Sc2Al6AsP3 (Amm2)

This crystal was built from ScTi3As2 (I4mm; itself a constructed crystal) by replacing 75% of the As by P in an ordered pattern, then replacing Ti by Al.

The geometry is from r2SCAN (VASP, 450 eV cutoff) under symmetry constraints. Values from PBEsol (VASP) and the machine-learned potential PET-OMAD-S follow a separate relaxation.

Computing times, on virtual CPUs of a shared Intel Xeon server
Method | k-points | One run
r2SCAN (VASP) | 7×7×7 | 4.3 min on 2 CPUs
PBEsol (VASP) | 7×7×7 | 4 min on 1 CPU
TM (VASP) | 7×7×7 | 35 min on 2 CPUs
PET-OMAD-S | n/a | under 1 s on 1 CPU
One run is the wall time to compute the 12-atom cell from scratch, at fixed geometry with those k-points, plus any analysis of its bands, orbitals and charges, which differs between methods.

A machine-learned potential finds that this structure, once disturbed, distorts and gains at least 104 meV per atom. The formation energy's elemental references include orthorhombic P. The density of states is a broadened average over interpolated bands, and can be 20% or more from the value at the Fermi level itself.

Property | r2SCAN | PBEsol | PET-OMAD-S
Formation energy (eV/atom) | −0.371 | −0.372 | −0.392
Volume per atom (Å³) | 18.08 | 17.25 | 16.83
Bulk modulus (GPa) | n/a | n/a | 68
Density of states within 0.4 eV of E_F (states/eV per atom) | 0.28 | 0.41 | n/a

It has no band gap in r2SCAN.

At 0 K, PET-OMAD-S finds no imaginary vibration in a supercell of 48 atoms.

data_Sc2Al6AsP3
_symmetry_space_group_name_H-M 'Amm2'
_symmetry_Int_Tables_number 38
_cell_length_a 5.402
_cell_length_b 5.402
_cell_length_c 14.865
_cell_angle_alpha 90
_cell_angle_beta 90
_cell_angle_gamma 90
loop_
_atom_site_label
_atom_site_fract_x
_atom_site_fract_y
_atom_site_fract_z
Sc1 0 0 0.9625
Sc2 0.5 0 0.4628
Al1 0.5 0 0.1616
Al2 0 0 0.6555
Al3 0.2494 0.2501 0.3059
P1 0 0 0.5002
As1 0.5 0 0.0008
P2 0 0 0.1879
P3 0.5 0 0.6885